Relaxed surfaces of Ba2MnWO6 (Fm-3m)

Miller indices refer to the conventional cell with roughly a = 8.3 Å. A slab's termination, or an adsorbate's site, needn't be the most stable one. Unless it was free, the lattice is the bulk crystal's, which may come from another functional.

A (100) slab with OH added as an adsorbate (Ba8HMn4O25W4, net moment 1 μB), relaxed in r2SCAN+U with the first 16 atoms held:
42
Lattice="5.8143 0 0 0 11.6287 0 0 0 24.0227" pbc="T T F"
O 2.904 2.909 6.758
O 2.904 8.721 6.764
Ba 5.808 2.909 6.959
Ba 5.809 8.72 6.964
W 2.902 2.909 8.577
W 2.902 8.723 8.582
O 1.478 1.57 8.675
O 4.327 1.57 8.676
O 1.477 4.248 8.675
O 4.327 4.248 8.676
O 1.477 7.383 8.682
O 4.327 7.383 8.681
O 1.478 10.061 8.678
O 4.327 10.061 8.68
Mn 5.81 0.002 8.914
Mn 5.809 5.814 8.916
O 2.901 2.91 10.613
Ba 2.904 5.858 10.648
O 2.904 8.725 10.589
Ba 2.893 11.591 10.648
Ba 0 8.723 10.825
Ba 5.793 2.909 10.88
O 0.005 5.967 10.919
O 0.014 11.475 10.918
Mn 2.855 2.912 12.697
Mn 2.904 8.723 12.657
O 1.37 1.219 12.77
O 4.445 1.214 12.768
O 1.361 4.593 12.787
O 4.436 4.608 12.754
O 1.505 7.298 12.821
O 4.281 7.3 12.813
O 1.546 10.145 12.816
O 4.32 10.148 12.819
W 5.808 5.903 12.902
W 5.791 11.543 12.901
Ba 2.857 0.148 14.66
Ba 2.906 5.673 14.657
O 5.786 5.969 14.71
O 0.031 11.479 14.709
O 3.139 2.907 14.813
H 4.106 2.897 14.847

A (100) slab with OH added as an adsorbate (Ba8HMn4O25W4, net moment 1 μB), relaxed in r2SCAN+U with the first 16 atoms held:
42
Lattice="5.8143 0 0 0 11.6287 0 0 0 24.0227" pbc="T T F"
O 2.904 2.909 6.758
O 2.904 8.721 6.764
Ba 5.808 2.909 6.959
Ba 5.809 8.72 6.964
W 2.902 2.909 8.577
W 2.902 8.723 8.582
O 1.478 1.57 8.675
O 4.327 1.57 8.676
O 1.477 4.248 8.675
O 4.327 4.248 8.676
O 1.477 7.383 8.682
O 4.327 7.383 8.681
O 1.478 10.061 8.678
O 4.327 10.061 8.68
Mn 5.81 0.002 8.914
Mn 5.809 5.814 8.916
O 2.893 2.91 10.646
Ba 2.886 5.82 10.643
O 2.899 8.722 10.601
Ba 2.914 0.001 10.657
Ba 5.806 8.718 10.837
Ba 0.013 2.904 10.884
O 5.7 5.899 10.908
O 0.14 11.551 10.909
Mn 2.917 2.917 12.593
O 4.192 4.402 12.605
Mn 2.888 8.717 12.65
O 4.589 1.316 12.697
O 1.662 1.438 12.673
O 1.252 4.509 12.732
O 4.2 7.103 12.844
O 1.587 10.339 12.841
W 5.713 5.843 12.905
O 1.211 7.177 12.94
O 4.562 10.269 12.916
W 0.062 11.58 12.907
Ba 2.929 0.263 14.628
O 3.168 2.909 14.587
H 4.133 3.007 14.594
Ba 2.802 5.581 14.613
O 0.229 0.17 14.701
O 5.534 5.612 14.698

A (100) slab with O added as an adsorbate (Ba8Mn4O25W4, net moment 2 μB), relaxed in r2SCAN+U with the first 16 atoms held:
41
Lattice="5.8143 0 0 0 11.6287 0 0 0 24.0227" pbc="T T F"
O 2.904 2.909 6.758
O 2.904 8.721 6.764
Ba 5.808 2.909 6.959
Ba 5.809 8.72 6.964
W 2.902 2.909 8.577
W 2.902 8.723 8.582
O 1.478 1.57 8.675
O 4.327 1.57 8.676
O 1.477 4.248 8.675
O 4.327 4.248 8.676
O 1.477 7.383 8.682
O 4.327 7.383 8.681
O 1.478 10.061 8.678
O 4.327 10.061 8.68
Mn 5.81 0.002 8.914
Mn 5.809 5.814 8.916
O 2.902 2.911 10.62
O 2.901 8.725 10.622
Ba 2.905 5.854 10.652
Ba 2.902 11.59 10.656
Ba 5.81 2.903 10.841
Ba 5.808 8.724 10.842
O 5.81 0.025 10.91
O 5.809 5.799 10.912
O 1.513 7.257 12.606
O 4.279 7.262 12.604
O 1.515 10.195 12.612
O 4.295 10.191 12.612
Mn 2.905 2.899 12.656
Mn 2.904 8.717 12.651
O 1.386 1.273 12.888
O 4.425 1.277 12.888
O 1.382 4.543 12.895
O 4.42 4.551 12.887
W 0.001 5.822 12.889
W 5.81 11.618 12.89
O 2.902 8.72 14.44
O 5.805 6.165 14.655
Ba 2.911 6.283 14.683
Ba 2.901 11.163 14.681
O 5.809 11.299 14.66

A (100) slab with O added as an adsorbate (Ba8Mn4O25W4), relaxed in r2SCAN+U with the first 16 atoms held:
41
Lattice="5.8143 0 0 0 11.6287 0 0 0 24.0227" pbc="T T F"
O 2.904 2.909 6.758
O 2.904 8.721 6.764
Ba 5.808 2.909 6.959
Ba 5.809 8.72 6.964
W 2.902 2.909 8.577
W 2.902 8.723 8.582
O 1.478 1.57 8.675
O 4.327 1.57 8.676
O 1.477 4.248 8.675
O 4.327 4.248 8.676
O 1.477 7.383 8.682
O 4.327 7.383 8.681
O 1.478 10.061 8.678
O 4.327 10.061 8.68
Mn 5.81 0.002 8.914
Mn 5.809 5.814 8.916
O 2.907 2.912 10.592
Ba 2.9 0.058 10.653
Ba 2.898 5.761 10.65
O 2.899 8.723 10.68
Ba 0.002 2.909 10.816
O 0.016 0.176 10.894
O 5.807 5.639 10.895
Ba 5.8 8.725 10.886
Mn 2.899 2.913 12.675
O 1.375 7.061 12.671
O 4.418 7.058 12.677
Mn 2.864 8.724 12.669
O 1.398 10.382 12.664
O 4.439 10.393 12.684
O 1.529 1.473 12.814
O 4.34 1.461 12.824
O 4.311 4.349 12.82
O 1.504 4.355 12.819
W 5.805 0.081 12.874
W 5.796 5.741 12.872
O 2.885 8.72 14.446
O 0.044 0.04 14.676
O 5.81 5.772 14.675
Ba 2.886 6.163 14.673
Ba 2.887 11.278 14.674

A (100) slab with O added as an adsorbate (Ba8Mn4O25W4), relaxed in r2SCAN+U with the first 16 atoms held:
41
Lattice="5.8143 0 0 0 11.6287 0 0 0 24.0227" pbc="T T F"
O 2.904 2.909 6.758
O 2.904 8.721 6.764
Ba 5.808 2.909 6.959
Ba 5.809 8.72 6.964
W 2.902 2.909 8.577
W 2.902 8.723 8.582
O 1.478 1.57 8.675
O 4.327 1.57 8.676
O 1.477 4.248 8.675
O 4.327 4.248 8.676
O 1.477 7.383 8.682
O 4.327 7.383 8.681
O 1.478 10.061 8.678
O 4.327 10.061 8.68
Mn 5.81 0.002 8.914
Mn 5.809 5.814 8.916
O 2.928 2.909 10.589
Ba 2.882 0.056 10.656
Ba 2.875 5.762 10.653
O 2.894 8.725 10.678
Ba 0.015 2.909 10.822
O 0.044 0.164 10.898
O 0.033 5.643 10.899
Ba 5.762 8.73 10.88
O 1.398 7.069 12.644
O 1.418 10.37 12.646
Mn 2.87 2.913 12.674
O 4.429 7.053 12.703
Mn 2.714 8.728 12.668
O 4.451 10.398 12.707
O 1.587 1.475 12.803
O 4.401 1.458 12.827
O 1.597 4.34 12.808
O 4.396 4.357 12.826
W 5.764 0.079 12.875
W 5.745 5.751 12.872
O 2.807 8.722 14.45
O 0.116 0.039 14.671
O 0.101 5.776 14.668
Ba 2.799 6.176 14.684
Ba 2.821 11.262 14.687

A (100) slab with O added as an adsorbate (Ba8Mn4O25W4, net moment 2 μB), relaxed in r2SCAN+U with the first 16 atoms held:
41
Lattice="5.8143 0 0 0 11.6287 0 0 0 24.0227" pbc="T T F"
O 2.904 2.909 6.758
O 2.904 8.721 6.764
Ba 5.808 2.909 6.959
Ba 5.809 8.72 6.964
W 2.902 2.909 8.577
W 2.902 8.723 8.582
O 1.478 1.57 8.675
O 4.327 1.57 8.676
O 1.477 4.248 8.675
O 4.327 4.248 8.676
O 1.477 7.383 8.682
O 4.327 7.383 8.681
O 1.478 10.061 8.678
O 4.327 10.061 8.68
Mn 5.81 0.002 8.914
Mn 5.809 5.814 8.916
O 2.894 2.911 10.609
Ba 2.939 5.847 10.643
O 2.865 8.725 10.62
Ba 2.938 11.599 10.644
Ba 0.015 2.908 10.804
O 5.778 0.065 10.919
O 5.777 5.747 10.921
Ba 0.01 8.722 10.863
O 1.397 7.153 12.633
O 4.187 7.311 12.577
Mn 3.018 8.726 12.646
O 4.191 10.138 12.579
O 1.403 10.294 12.633
Mn 3.037 2.911 12.655
O 4.406 1.267 12.841
O 4.4 4.555 12.842
W 0.12 0.071 12.896
O 1.417 1.363 12.94
O 1.416 4.451 12.941
W 0.122 5.743 12.897
O 2.892 8.724 14.427
O 5.726 6.078 14.657
Ba 3.033 6.277 14.687
Ba 3.03 11.172 14.687
O 5.725 11.366 14.656

A (100) slab with O2H added as an adsorbate (Ba8HMn4O26W4, net moment 1 μB), relaxed in r2SCAN+U with the first 16 atoms held:
43
Lattice="5.8143 0 0 0 11.6287 0 0 0 24.0227" pbc="T T F"
O 2.904 2.909 6.758
O 2.904 8.721 6.764
Ba 5.808 2.909 6.959
Ba 5.809 8.72 6.964
W 2.902 2.909 8.577
W 2.902 8.723 8.582
O 1.478 1.57 8.675
O 4.327 1.57 8.676
O 1.477 4.248 8.675
O 4.327 4.248 8.676
O 1.477 7.383 8.682
O 4.327 7.383 8.681
O 1.478 10.061 8.678
O 4.327 10.061 8.68
Mn 5.81 0.002 8.914
Mn 5.809 5.814 8.916
O 2.905 2.911 10.605
O 2.91 8.724 10.59
Ba 2.899 5.863 10.659
Ba 2.893 11.582 10.656
Ba 5.813 8.722 10.83
Ba 5.788 2.915 10.867
O 5.793 5.95 10.923
O 5.81 11.486 10.923
Mn 2.832 2.916 12.649
Mn 2.894 8.724 12.664
O 1.381 1.219 12.756
O 4.459 1.247 12.822
O 1.366 4.593 12.767
O 4.446 4.574 12.815
O 1.508 7.296 12.805
O 4.294 7.286 12.821
O 1.555 10.143 12.8
O 4.33 10.162 12.825
W 5.807 5.906 12.913
W 5.795 11.547 12.909
Ba 2.868 0.196 14.703
H 4.729 2.976 14.704
Ba 2.903 5.619 14.708
O 0.024 5.974 14.716
O 0.074 11.464 14.709
O 2.797 2.91 14.778
O 4.108 2.956 15.455

A (100) slab with O2H added as an adsorbate (Ba8HMn4O26W4, net moment 1 μB), relaxed in r2SCAN+U with the first 16 atoms held:
43
Lattice="5.8143 0 0 0 11.6287 0 0 0 24.0227" pbc="T T F"
O 2.904 2.909 6.758
O 2.904 8.721 6.764
Ba 5.808 2.909 6.959
Ba 5.809 8.72 6.964
W 2.902 2.909 8.577
W 2.902 8.723 8.582
O 1.478 1.57 8.675
O 4.327 1.57 8.676
O 1.477 4.248 8.675
O 4.327 4.248 8.676
O 1.477 7.383 8.682
O 4.327 7.383 8.681
O 1.478 10.061 8.678
O 4.327 10.061 8.68
Mn 5.81 0.002 8.914
Mn 5.809 5.814 8.916
O 2.902 2.915 10.646
O 2.907 8.721 10.6
Ba 2.898 5.82 10.662
Ba 2.917 11.626 10.659
Ba 0.006 8.743 10.826
Ba 5.793 2.907 10.891
O 5.659 5.874 10.916
O 0.107 11.552 10.903
O 1.603 1.432 12.641
Mn 2.867 2.907 12.573
O 4.555 1.305 12.739
O 4.188 4.313 12.731
O 1.259 4.524 12.701
Mn 2.931 8.744 12.651
O 4.207 7.075 12.848
O 1.602 10.347 12.824
W 5.762 5.889 12.909
O 1.238 7.208 12.903
O 4.58 10.253 12.911
W 0.079 11.588 12.913
H 4.655 3.262 14.47
O 2.768 2.89 14.575
O 0.246 0.136 14.703
Ba 2.976 0.282 14.657
Ba 2.853 5.539 14.67
O 5.616 5.659 14.698
O 4.076 3.028 15.23
